Relaxed structures from a DFT study of an adlayer of BH on Ru(10-15)

They can include metastable forms and reference structures, such as a clean host or a free molecule. Learned potentials proposed many of the starting structures, and made any amorphous part.

A slab (B28H28Ru80), relaxed in rev-vdW-DF2 with the first 40 atoms held:
136
Lattice="12.5651 0 0 -1.1695 10.7792 0 0 0 25" pbc="T T F"
Ru 6.883 0.747 6
Ru 6.591 3.442 6
Ru 6.299 6.136 6
Ru 6.006 8.831 6
Ru 0.308 0.034 6.134
Ru 0.016 2.728 6.134
Ru -0.276 5.423 6.134
Ru -0.569 8.118 6.134
Ru 4.544 1.856 6.803
Ru 4.252 4.551 6.803
Ru 3.96 7.246 6.803
Ru 3.667 9.941 6.803
Ru 10.535 1.143 6.937
Ru 10.242 3.838 6.937
Ru 9.95 6.533 6.937
Ru 9.657 9.227 6.937
Ru 2.498 0.271 7.607
Ru 2.205 2.966 7.607
Ru 1.913 5.661 7.607
Ru 1.621 8.355 7.607
Ru 8.196 2.252 7.741
Ru 7.903 4.947 7.741
Ru 7.611 7.642 7.741
Ru 7.318 10.337 7.741
Ru 0.159 1.381 8.411
Ru -0.134 4.075 8.411
Ru -0.426 6.77 8.411
Ru -0.718 9.465 8.411
Ru 6.149 0.667 8.544
Ru 5.857 3.362 8.544
Ru 5.564 6.057 8.544
Ru 5.272 8.752 8.544
Ru 10.385 2.49 9.214
Ru 10.092 5.185 9.214
Ru 9.8 7.88 9.214
Ru 9.508 10.574 9.214
Ru 3.81 1.777 9.348
Ru 3.518 4.471 9.348
Ru 3.225 7.166 9.348
Ru 2.933 9.861 9.348
Ru 8.308 0.895 9.997
Ru 8.016 3.6 9.998
Ru 7.724 6.284 9.997
Ru 7.431 8.99 9.998
Ru 1.721 0.185 10.163
Ru 1.427 2.882 10.164
Ru 1.136 5.574 10.163
Ru 0.842 8.272 10.164
Ru 5.965 2.01 10.814
Ru 5.684 4.707 10.824
Ru 5.38 7.4 10.814
Ru 5.099 10.097 10.824
Ru 11.959 1.294 10.897
Ru 11.679 3.997 10.902
Ru 11.374 6.684 10.897
Ru 11.094 9.386 10.902
Ru 3.928 0.457 11.513
Ru 3.643 3.09 11.513
Ru 3.343 5.847 11.513
Ru 3.058 8.479 11.513
Ru 9.628 2.405 11.758
Ru 9.344 5.105 11.783
Ru 9.043 7.795 11.758
Ru 8.759 10.494 11.783
Ru 1.699 1.545 12.549
Ru 1.431 4.246 12.539
Ru 1.114 6.934 12.548
Ru 0.846 9.636 12.539
Ru 7.533 0.815 12.746
Ru 7.236 3.514 12.747
Ru 6.948 6.205 12.746
Ru 6.651 8.904 12.747
B 9.522 1.092 13.393
B 9.238 3.668 13.388
B 8.938 6.482 13.393
B 8.654 9.058 13.388
Ru 4.644 4.593 13.492
Ru 4.06 9.982 13.492
Ru 11.637 1.272 13.574
Ru 5.123 1.918 13.573
Ru 11.337 3.945 13.561
Ru 11.053 6.662 13.574
Ru 4.538 7.307 13.573
Ru 10.752 9.335 13.561
B 3.3 0.498 13.663
B 3.037 2.915 13.662
B 2.715 5.888 13.663
B 2.452 8.305 13.662
B 0.845 0.079 13.912
B 0.569 2.8 13.908
B 0.26 5.469 13.912
B -0.016 8.19 13.908
B 8.055 4.963 14.04
B 7.469 10.353 14.04
B 7.291 2.154 14.393
B 6.706 7.543 14.393
H 10.186 1.252 14.548
H 9.928 3.657 14.544
H 9.601 6.641 14.548
H 9.343 9.046 14.544
B 6.394 0.52 14.695
B 6.062 3.556 14.697
B 5.809 5.909 14.695
B 5.478 8.945 14.697
H 3.031 0.435 14.94
H 2.764 2.919 14.94
H 2.446 5.825 14.94
H 2.179 8.309 14.94
B 4.384 0.486 15.037
B 4.095 3.159 15.037
B 3.799 5.875 15.037
B 3.511 8.548 15.037
H 1.088 0.093 15.233
B 12.04 2.675 15.167
H 0.818 2.84 15.23
H 8.335 4.992 15.21
B 11.712 5.355 15.159
H 0.504 5.483 15.233
B 11.456 8.065 15.167
H 0.233 8.23 15.23
H 7.75 10.382 15.21
B 11.127 10.744 15.159
H 7.992 2.23 15.367
H 7.407 7.62 15.367
H 6.766 0.443 15.828
H 6.41 3.711 15.829
H 6.181 5.833 15.828
H 5.825 9.1 15.829
H 4.385 0.468 16.236
H 4.091 3.174 16.236
H 3.8 5.857 16.236
H 3.506 8.564 16.236
H 11.734 2.642 16.319
H 11.4 5.321 16.311
H 11.149 8.032 16.319
H 10.815 10.71 16.31

A slab (B28H28Ru80), relaxed in rev-vdW-DF2 with the first 40 atoms held:
136
Lattice="12.5651 0 0 -1.1695 10.7792 0 0 0 25" pbc="T T F"
Ru 6.883 0.747 6
Ru 6.591 3.442 6
Ru 6.299 6.136 6
Ru 6.006 8.831 6
Ru 0.308 0.034 6.134
Ru 0.016 2.728 6.134
Ru -0.276 5.423 6.134
Ru -0.569 8.118 6.134
Ru 4.544 1.856 6.803
Ru 4.252 4.551 6.803
Ru 3.96 7.246 6.803
Ru 3.667 9.941 6.803
Ru 10.535 1.143 6.937
Ru 10.242 3.838 6.937
Ru 9.95 6.533 6.937
Ru 9.657 9.227 6.937
Ru 2.498 0.271 7.607
Ru 2.205 2.966 7.607
Ru 1.913 5.661 7.607
Ru 1.621 8.355 7.607
Ru 8.196 2.252 7.741
Ru 7.903 4.947 7.741
Ru 7.611 7.642 7.741
Ru 7.318 10.337 7.741
Ru 0.159 1.381 8.411
Ru -0.134 4.075 8.411
Ru -0.426 6.77 8.411
Ru -0.718 9.465 8.411
Ru 6.149 0.667 8.544
Ru 5.857 3.362 8.544
Ru 5.564 6.057 8.544
Ru 5.272 8.752 8.544
Ru 10.385 2.49 9.214
Ru 10.092 5.185 9.214
Ru 9.8 7.88 9.214
Ru 9.508 10.574 9.214
Ru 3.81 1.777 9.348
Ru 3.518 4.471 9.348
Ru 3.225 7.166 9.348
Ru 2.933 9.861 9.348
Ru 8.309 0.895 9.997
Ru 8.016 3.6 9.998
Ru 7.724 6.284 9.997
Ru 7.431 8.99 9.998
Ru 1.72 0.185 10.164
Ru 1.427 2.882 10.165
Ru 1.136 5.574 10.164
Ru 0.842 8.271 10.165
Ru 5.965 2.01 10.814
Ru 5.684 4.707 10.824
Ru 5.381 7.4 10.814
Ru 5.099 10.096 10.824
Ru 11.96 1.294 10.897
Ru 11.68 3.997 10.902
Ru 11.375 6.684 10.897
Ru 11.095 9.386 10.902
Ru 3.928 0.457 11.513
Ru 3.643 3.09 11.513
Ru 3.344 5.847 11.513
Ru 3.058 8.479 11.513
Ru 9.629 2.405 11.758
Ru 9.344 5.104 11.784
Ru 9.044 7.795 11.758
Ru 8.759 10.494 11.784
Ru 1.699 1.545 12.549
Ru 1.431 4.246 12.54
Ru 1.114 6.934 12.549
Ru 0.845 9.636 12.539
Ru 7.533 0.815 12.745
Ru 7.236 3.514 12.746
Ru 6.948 6.204 12.745
Ru 6.652 8.903 12.746
B 9.522 1.093 13.393
B 9.239 3.667 13.389
B 8.938 6.483 13.393
B 8.655 9.057 13.389
Ru 4.651 4.593 13.491
Ru 4.065 9.983 13.491
Ru 11.638 1.272 13.573
Ru 5.124 1.918 13.571
Ru 11.338 3.945 13.563
Ru 11.053 6.661 13.573
Ru 4.538 7.307 13.572
Ru 10.753 9.335 13.563
B 3.301 0.492 13.662
B 3.038 2.92 13.661
B 2.717 5.882 13.662
B 2.452 8.31 13.661
B 0.845 0.079 13.912
B 0.569 2.799 13.909
B 0.26 5.469 13.912
B -0.015 8.189 13.908
B 8.058 4.964 14.038
B 7.473 10.353 14.038
B 7.293 2.154 14.394
B 6.709 7.544 14.393
H 10.187 1.252 14.547
H 9.928 3.655 14.545
H 9.603 6.641 14.547
H 9.343 9.046 14.544
B 6.395 0.519 14.696
B 6.063 3.556 14.698
B 5.81 5.909 14.696
B 5.478 8.945 14.698
H 3.032 0.431 14.939
H 2.765 2.921 14.939
H 2.448 5.822 14.94
H 2.179 8.313 14.939
B 4.384 0.487 15.035
B 4.097 3.158 15.035
B 3.801 5.875 15.036
B 3.512 8.548 15.035
H 1.089 0.097 15.233
B 12.041 2.673 15.168
H 0.818 2.836 15.232
H 8.335 4.992 15.209
B 11.712 5.355 15.16
H 0.505 5.485 15.233
B 11.456 8.063 15.167
H 0.234 8.227 15.231
H 7.75 10.382 15.209
B 11.127 10.745 15.159
H 7.995 2.23 15.366
H 7.41 7.62 15.366
H 6.767 0.445 15.829
H 6.412 3.709 15.83
H 6.184 5.833 15.828
H 5.827 9.099 15.83
H 4.385 0.468 16.234
H 4.092 3.174 16.234
H 3.802 5.856 16.234
H 3.507 8.565 16.234
H 11.734 2.64 16.32
H 11.402 5.321 16.311
H 11.15 8.03 16.319
H 10.816 10.711 16.311

A slab (B28H28Ru80), relaxed in rev-vdW-DF2 with the first 40 atoms held:
136
Lattice="12.5651 0 0 -1.1695 10.7792 0 0 0 25" pbc="T T F"
Ru 6.883 0.747 6
Ru 6.591 3.442 6
Ru 6.299 6.136 6
Ru 6.006 8.831 6
Ru 0.308 0.034 6.134
Ru 0.016 2.728 6.134
Ru -0.276 5.423 6.134
Ru -0.569 8.118 6.134
Ru 4.544 1.856 6.803
Ru 4.252 4.551 6.803
Ru 3.96 7.246 6.803
Ru 3.667 9.941 6.803
Ru 10.535 1.143 6.937
Ru 10.242 3.838 6.937
Ru 9.95 6.533 6.937
Ru 9.657 9.227 6.937
Ru 2.498 0.271 7.607
Ru 2.205 2.966 7.607
Ru 1.913 5.661 7.607
Ru 1.621 8.355 7.607
Ru 8.196 2.252 7.741
Ru 7.903 4.947 7.741
Ru 7.611 7.642 7.741
Ru 7.318 10.337 7.741
Ru 0.159 1.381 8.411
Ru -0.134 4.075 8.411
Ru -0.426 6.77 8.411
Ru -0.718 9.465 8.411
Ru 6.149 0.667 8.544
Ru 5.857 3.362 8.544
Ru 5.564 6.057 8.544
Ru 5.272 8.752 8.544
Ru 10.385 2.49 9.214
Ru 10.092 5.185 9.214
Ru 9.8 7.88 9.214
Ru 9.508 10.574 9.214
Ru 3.81 1.777 9.348
Ru 3.518 4.471 9.348
Ru 3.225 7.166 9.348
Ru 2.933 9.861 9.348
Ru 8.307 0.91 9.984
Ru 8.013 3.593 10.016
Ru 7.723 6.296 10.005
Ru 7.429 8.978 9.993
Ru 1.716 0.185 10.161
Ru 1.427 2.879 10.164
Ru 1.138 5.577 10.16
Ru 0.846 8.269 10.157
Ru 5.965 2.034 10.815
Ru 5.679 4.688 10.816
Ru 5.392 7.406 10.834
Ru 5.1 10.104 10.819
Ru 11.96 1.298 10.914
Ru 11.675 3.995 10.891
Ru 11.382 6.688 10.903
Ru 11.074 9.378 10.896
Ru 3.916 0.392 11.511
Ru 3.625 3.15 11.516
Ru 3.355 5.783 11.521
Ru 3.052 8.542 11.517
Ru 9.639 2.401 11.731
Ru 9.351 5.097 11.74
Ru 8.738 10.503 11.747
Ru 9.055 7.804 11.787
Ru 1.123 6.941 12.536
Ru 0.798 9.62 12.543
Ru 1.723 1.544 12.551
Ru 1.403 4.24 12.56
Ru 7.491 0.823 12.661
Ru 6.95 6.234 12.743
Ru 7.308 3.479 12.82
Ru 6.651 8.92 12.758
B 9.425 1.047 13.362
B 9.274 3.687 13.353
B 8.949 6.357 13.374
B 8.633 9.2 13.392
Ru 4.742 1.838 13.537
Ru 4.392 7.29 13.499
Ru 11.552 1.259 13.568
Ru 11.347 3.956 13.561
Ru 4.716 4.582 13.62
Ru 11.039 6.637 13.573
Ru 10.736 9.363 13.58
Ru 4.25 10.008 13.589
B 3.294 0.08 13.713
B 2.917 3.179 13.738
B 2.696 5.699 13.668
B 2.429 8.607 13.654
B 0.812 0.124 13.89
B 0.537 2.751 13.903
B 0.273 5.491 13.914
B -0.05 8.169 13.911
B 7.768 7.677 14.036
B 6.776 4.876 14.286
B 6.447 10.357 14.369
H 10.034 1.114 14.53
B 6.043 3.076 14.518
H 9.92 3.828 14.52
H 9.623 6.324 14.539
B 6.353 0.919 14.632
H 9.293 9.359 14.555
B 5.716 6.224 14.735
B 5.559 8.655 14.693
H 2.413 5.741 14.947
H 2.169 8.474 14.927
H 3.017 0.051 15
H 2.657 3.164 15.037
B 7.627 3.538 15.048
B 3.527 8.554 15.036
B 4.327 0.384 15.084
B 4.005 3.171 15.101
B 3.752 5.883 15.051
H 1.069 0.184 15.212
H 0.773 2.75 15.233
B 11.994 2.651 15.159
B 11.736 5.355 15.166
H 0.511 5.515 15.241
H 8.041 7.683 15.208
B 11.41 8.059 15.164
H 0.203 8.197 15.229
B 11.126 10.777 15.164
H 7.497 4.799 15.43
H 7.12 10.367 15.365
H 6.54 3.061 15.729
H 6.69 1.067 15.775
H 8.476 3.102 15.767
H 5.927 8.552 15.825
H 6.08 6.393 15.869
H 3.518 8.522 16.235
H 4.371 0.423 16.28
H 11.677 2.633 16.309
H 4.082 3.16 16.299
H 11.423 5.313 16.317
H 3.742 5.884 16.251
H 11.107 8.022 16.318
H 10.834 10.741 16.32

A slab (B29H29Ru80), relaxed in rev-vdW-DF2 with the first 40 atoms held:
138
Lattice="12.5651 0 0 -1.1695 10.7792 0 0 0 25" pbc="T T F"
Ru 6.883 0.747 6
Ru 6.591 3.442 6
Ru 6.299 6.136 6
Ru 6.006 8.831 6
Ru 0.308 0.034 6.134
Ru 0.016 2.728 6.134
Ru -0.276 5.423 6.134
Ru -0.569 8.118 6.134
Ru 4.544 1.856 6.803
Ru 4.252 4.551 6.803
Ru 3.96 7.246 6.803
Ru 3.667 9.941 6.803
Ru 10.535 1.143 6.937
Ru 10.242 3.838 6.937
Ru 9.95 6.533 6.937
Ru 9.657 9.227 6.937
Ru 2.498 0.271 7.607
Ru 2.205 2.966 7.607
Ru 1.913 5.661 7.607
Ru 1.621 8.355 7.607
Ru 8.196 2.252 7.741
Ru 7.903 4.947 7.741
Ru 7.611 7.642 7.741
Ru 7.318 10.337 7.741
Ru 0.159 1.381 8.411
Ru -0.134 4.075 8.411
Ru -0.426 6.77 8.411
Ru -0.718 9.465 8.411
Ru 6.149 0.667 8.544
Ru 5.857 3.362 8.544
Ru 5.564 6.057 8.544
Ru 5.272 8.752 8.544
Ru 10.385 2.49 9.214
Ru 10.092 5.185 9.214
Ru 9.8 7.88 9.214
Ru 9.508 10.574 9.214
Ru 3.81 1.777 9.348
Ru 3.518 4.471 9.348
Ru 3.225 7.166 9.348
Ru 2.933 9.861 9.348
Ru 8.307 0.909 9.998
Ru 8.016 3.586 9.997
Ru 7.73 6.295 9.986
Ru 7.439 8.982 9.987
Ru 1.724 0.191 10.15
Ru 1.438 2.879 10.145
Ru 1.143 5.58 10.159
Ru 0.854 8.268 10.158
Ru 5.986 2.013 10.829
Ru 5.66 4.707 10.805
Ru 5.381 7.401 10.821
Ru 5.076 10.091 10.805
Ru 11.964 1.301 10.897
Ru 11.662 3.99 10.892
Ru 11.392 6.69 10.902
Ru 11.082 9.379 10.891
Ru 3.936 0.386 11.517
Ru 3.635 3.161 11.518
Ru 3.36 5.808 11.55
Ru 3.065 8.52 11.55
Ru 9.347 5.095 11.742
Ru 8.763 10.498 11.744
Ru 9.635 2.409 11.793
Ru 9.051 7.799 11.789
Ru 1.694 1.549 12.519
Ru 1.372 4.223 12.512
Ru 0.787 9.638 12.513
Ru 1.129 6.939 12.557
Ru 6.972 6.197 12.699
Ru 6.683 8.918 12.698
Ru 7.516 0.819 12.755
Ru 7.227 3.507 12.754
B 9.525 0.964 13.384
B 9.221 3.796 13.387
B 8.967 6.338 13.37
B 8.664 9.204 13.376
Ru 4.952 1.9 13.479
B 3.28 0.294 13.633
Ru 11.623 1.251 13.566
B 2.974 3.114 13.633
Ru 11.336 3.965 13.572
Ru 4.777 4.602 13.609
Ru 11.048 6.638 13.56
Ru 10.766 9.362 13.576
Ru 4.193 10.001 13.608
B 2.625 5.553 13.671
B 2.294 8.607 13.672
Ru 4.242 7.276 13.789
B 0.858 0.112 13.903
B 0.541 2.773 13.902
B 0.27 5.491 13.904
B 7.845 7.667 13.94
B -0.036 8.161 13.912
B 8.366 2.271 14.022
B 6.972 4.826 14.394
B 6.383 10.255 14.394
H 10.211 0.95 14.543
H 9.883 3.955 14.544
B 5.875 6.193 14.529
H 9.643 6.321 14.536
B 5.607 8.682 14.527
H 9.312 9.369 14.542
B 6.341 0.875 14.697
B 6.092 3.198 14.695
H 3.007 0.302 14.915
H 2.704 3.04 14.914
H 2.31 5.393 14.948
H 1.949 8.698 14.948
B 4.34 0.489 15.024
B 4.048 3.144 15.024
B 3.59 5.646 15.095
H 8.088 7.692 15.123
B 3.254 8.728 15.096
H 1.112 0.149 15.225
H 8.629 2.298 15.197
B 11.999 2.662 15.157
H 0.791 2.797 15.222
B 11.736 5.362 15.164
H 0.505 5.531 15.235
B 11.408 8.049 15.156
H 0.195 8.167 15.24
B 11.165 10.763 15.168
H 7.663 4.929 15.382
H 7.08 10.302 15.382
H 6.293 6.502 15.749
B 5.314 7.392 15.709
H 6.082 8.47 15.748
H 6.679 1.016 15.836
H 6.45 3.133 15.835
H 4.326 0.549 16.221
H 4.049 3.083 16.221
H 11.698 2.633 16.312
H 11.427 5.332 16.315
H 3.598 5.575 16.288
H 11.093 8.013 16.307
H 3.247 8.799 16.288
H 10.869 10.727 16.323
H 4.906 7.349 16.826

A slab (B29H29Ru80), relaxed in rev-vdW-DF2 with the first 40 atoms held:
138
Lattice="12.5651 0 0 -1.1695 10.7792 0 0 0 25" pbc="T T F"
Ru 6.883 0.747 6
Ru 6.591 3.442 6
Ru 6.299 6.136 6
Ru 6.006 8.831 6
Ru 0.308 0.034 6.134
Ru 0.016 2.728 6.134
Ru -0.276 5.423 6.134
Ru -0.569 8.118 6.134
Ru 4.544 1.856 6.803
Ru 4.252 4.551 6.803
Ru 3.96 7.246 6.803
Ru 3.667 9.941 6.803
Ru 10.535 1.143 6.937
Ru 10.242 3.838 6.937
Ru 9.95 6.533 6.937
Ru 9.657 9.227 6.937
Ru 2.498 0.271 7.607
Ru 2.205 2.966 7.607
Ru 1.913 5.661 7.607
Ru 1.621 8.355 7.607
Ru 8.196 2.252 7.741
Ru 7.903 4.947 7.741
Ru 7.611 7.642 7.741
Ru 7.318 10.337 7.741
Ru 0.159 1.381 8.411
Ru -0.134 4.075 8.411
Ru -0.426 6.77 8.411
Ru -0.718 9.465 8.411
Ru 6.149 0.667 8.544
Ru 5.857 3.362 8.544
Ru 5.564 6.057 8.544
Ru 5.272 8.752 8.544
Ru 10.385 2.49 9.214
Ru 10.092 5.185 9.214
Ru 9.8 7.88 9.214
Ru 9.508 10.574 9.214
Ru 3.81 1.777 9.348
Ru 3.518 4.471 9.348
Ru 3.225 7.166 9.348
Ru 2.933 9.861 9.348
Ru 8.311 0.905 9.998
Ru 8.013 3.587 10.008
Ru 7.731 6.295 9.986
Ru 7.44 8.981 9.991
Ru 1.445 2.878 10.138
Ru 0.856 8.266 10.15
Ru 1.724 0.198 10.155
Ru 1.144 5.582 10.15
Ru 6.003 2.009 10.829
Ru 5.663 4.704 10.8
Ru 5.382 7.396 10.819
Ru 5.079 10.086 10.799
Ru 11.956 1.3 10.9
Ru 11.665 3.99 10.888
Ru 11.399 6.693 10.898
Ru 11.075 9.378 10.889
Ru 3.648 3.144 11.524
Ru 3.944 0.395 11.55
Ru 3.357 5.821 11.557
Ru 3.074 8.513 11.551
Ru 9.352 5.096 11.738
Ru 8.779 10.494 11.74
Ru 9.641 2.411 11.793
Ru 9.06 7.793 11.784
Ru 1.669 1.569 12.542
Ru 1.368 4.242 12.489
Ru 1.132 6.949 12.549
Ru 0.776 9.631 12.508
Ru 7.23 3.496 12.748
Ru 6.976 6.174 12.703
Ru 6.708 8.905 12.695
Ru 7.547 0.803 12.751
B 9.546 0.965 13.385
Ru 5.12 1.883 13.428
B 9.208 3.804 13.387
B 8.974 6.329 13.368
B 8.669 9.197 13.376
B 3.072 3.042 13.545
B 3.392 0.007 13.621
Ru 11.623 1.265 13.584
Ru 11.311 3.986 13.565
Ru 4.774 4.617 13.592
Ru 11.051 6.645 13.56
Ru 10.757 9.362 13.579
Ru 4.248 9.984 13.62
B 2.601 5.582 13.672
B 2.339 8.729 13.676
Ru 4.265 7.259 13.798
B 0.84 0.094 13.888
B 0.497 2.839 13.885
B 0.274 5.493 13.897
B 7.854 7.648 13.937
B -0.04 8.162 13.908
B 8.372 2.268 14.021
H 2.319 2.036 14.078
B 6.966 4.784 14.403
B 6.444 10.225 14.399
H 9.87 3.968 14.546
B 5.9 6.186 14.524
H 9.649 6.319 14.534
B 5.642 8.659 14.536
H 9.31 9.367 14.548
H 10.212 0.952 14.555
B 6.439 0.865 14.695
H 3.076 0.363 14.84
B 5.937 3.24 14.82
B 4.083 3.074 14.938
H 2.308 5.354 14.937
B 4.418 0.53 14.983
H 1.994 8.65 14.954
B 3.577 5.646 15.087
H 8.101 7.682 15.119
B 3.3 8.69 15.11
H 1.132 0.136 15.199
H 8.623 2.303 15.197
B 12.004 2.685 15.163
H 0.796 2.882 15.193
B 11.739 5.371 15.161
H 0.507 5.52 15.229
B 11.413 8.054 15.158
H 0.205 8.181 15.229
B 11.176 10.768 15.172
H 7.664 4.9 15.385
H 7.15 10.273 15.38
H 6.318 6.479 15.749
B 5.339 7.37 15.715
H 6.761 1.038 15.834
H 6.109 8.45 15.758
H 6.354 3.169 15.941
H 3.742 2.986 16.083
H 4.389 0.567 16.18
H 11.725 2.661 16.322
H 11.431 5.344 16.313
H 3.601 5.544 16.276
H 11.111 8.017 16.312
H 3.287 8.81 16.298
H 10.904 10.731 16.332
H 4.933 7.32 16.832

A slab (B29H29Ru80), relaxed in rev-vdW-DF2 with the first 40 atoms held:
138
Lattice="12.5651 0 0 -1.1695 10.7792 0 0 0 25" pbc="T T F"
Ru 6.883 0.747 6
Ru 6.591 3.442 6
Ru 6.299 6.136 6
Ru 6.006 8.831 6
Ru 0.308 0.034 6.134
Ru 0.016 2.728 6.134
Ru -0.276 5.423 6.134
Ru -0.569 8.118 6.134
Ru 4.544 1.856 6.803
Ru 4.252 4.551 6.803
Ru 3.96 7.246 6.803
Ru 3.667 9.941 6.803
Ru 10.535 1.143 6.937
Ru 10.242 3.838 6.937
Ru 9.95 6.533 6.937
Ru 9.657 9.227 6.937
Ru 2.498 0.271 7.607
Ru 2.205 2.966 7.607
Ru 1.913 5.661 7.607
Ru 1.621 8.355 7.607
Ru 8.196 2.252 7.741
Ru 7.903 4.947 7.741
Ru 7.611 7.642 7.741
Ru 7.318 10.337 7.741
Ru 0.159 1.381 8.411
Ru -0.134 4.075 8.411
Ru -0.426 6.77 8.411
Ru -0.718 9.465 8.411
Ru 6.149 0.667 8.544
Ru 5.857 3.362 8.544
Ru 5.564 6.057 8.544
Ru 5.272 8.752 8.544
Ru 10.385 2.49 9.214
Ru 10.092 5.185 9.214
Ru 9.8 7.88 9.214
Ru 9.508 10.574 9.214
Ru 3.81 1.777 9.348
Ru 3.518 4.471 9.348
Ru 3.225 7.166 9.348
Ru 2.933 9.861 9.348
Ru 8.315 0.898 10
Ru 8.025 3.594 10.001
Ru 7.731 6.286 9.999
Ru 7.429 8.989 9.996
Ru 1.721 0.191 10.148
Ru 1.432 2.881 10.161
Ru 1.142 5.578 10.157
Ru 0.862 8.263 10.17
Ru 5.979 2.014 10.82
Ru 5.671 4.708 10.806
Ru 5.392 7.403 10.834
Ru 5.089 10.082 10.815
Ru 11.956 1.3 10.897
Ru 11.662 3.988 10.894
Ru 11.393 6.676 10.904
Ru 11.067 9.39 10.895
Ru 3.932 0.395 11.511
Ru 3.642 3.148 11.512
Ru 3.404 5.816 11.518
Ru 3.065 8.524 11.552
Ru 9.04 7.808 11.71
Ru 9.637 2.415 11.79
Ru 9.346 5.151 11.762
Ru 8.757 10.429 11.758
Ru 1.685 1.54 12.525
Ru 1.372 4.214 12.54
Ru 0.78 9.639 12.503
Ru 1.147 6.941 12.572
Ru 7.521 0.807 12.72
Ru 7.222 3.509 12.738
Ru 7.003 6.212 12.695
Ru 6.673 8.873 12.783
B 9.522 0.938 13.359
B 9.214 3.821 13.375
Ru 4.985 1.896 13.471
B 2.705 5.546 13.456
Ru 11.035 6.635 13.539
B 3.282 0.329 13.613
Ru 11.606 1.232 13.563
B 2.983 3.07 13.624
Ru 11.33 3.965 13.574
Ru 4.769 4.612 13.583
B 8.874 6.807 13.573
B 8.612 8.646 13.629
Ru 10.704 9.32 13.551
Ru 4.239 9.984 13.555
B 2.297 8.688 13.684
B 0.821 0.073 13.887
B 0.528 2.76 13.912
B 0.285 5.494 13.918
Ru 4.148 7.241 13.864
B -0.064 8.161 13.878
B 8.393 2.274 13.981
B 6.945 4.82 14.363
B 7.478 7.535 14.379
B 6.48 10.289 14.371
H 10.204 0.895 14.525
H 9.87 4.007 14.531
B 5.934 6.39 14.557
H 9.655 6.382 14.568
H 9.289 9.249 14.592
B 6.361 0.844 14.685
B 6.079 3.224 14.702
B 5.549 8.69 14.701
H 3.039 0.287 14.895
H 2.719 3.047 14.899
B 4.384 0.474 14.997
B 4.071 3.146 15.011
H 1.953 8.81 14.952
B 11.407 8.042 15.146
B 3.273 8.788 15.111
B 11.127 10.719 15.149
H 1.082 0.081 15.204
H 8.648 2.291 15.157
B 11.979 2.647 15.159
H 0.773 2.779 15.232
B 11.741 5.371 15.159
H 0.528 5.538 15.226
B 3.552 5.543 15.165
H 0.182 8.183 15.209
H 7.182 10.364 15.344
H 7.607 4.947 15.366
H 7.569 7.504 15.581
H 2.493 5.269 15.682
H 6.707 1.001 15.82
H 6.447 3.129 15.838
H 5.97 6.208 15.897
B 4.731 6.637 15.916
H 5.804 8.76 15.865
H 4.357 0.549 16.193
H 4.057 3.055 16.21
H 11.671 2.614 16.312
H 11.438 5.352 16.312
H 4.285 5.451 16.272
H 11.095 8.001 16.296
H 3.266 8.895 16.298
H 10.835 10.683 16.305
H 4.667 7.272 16.922
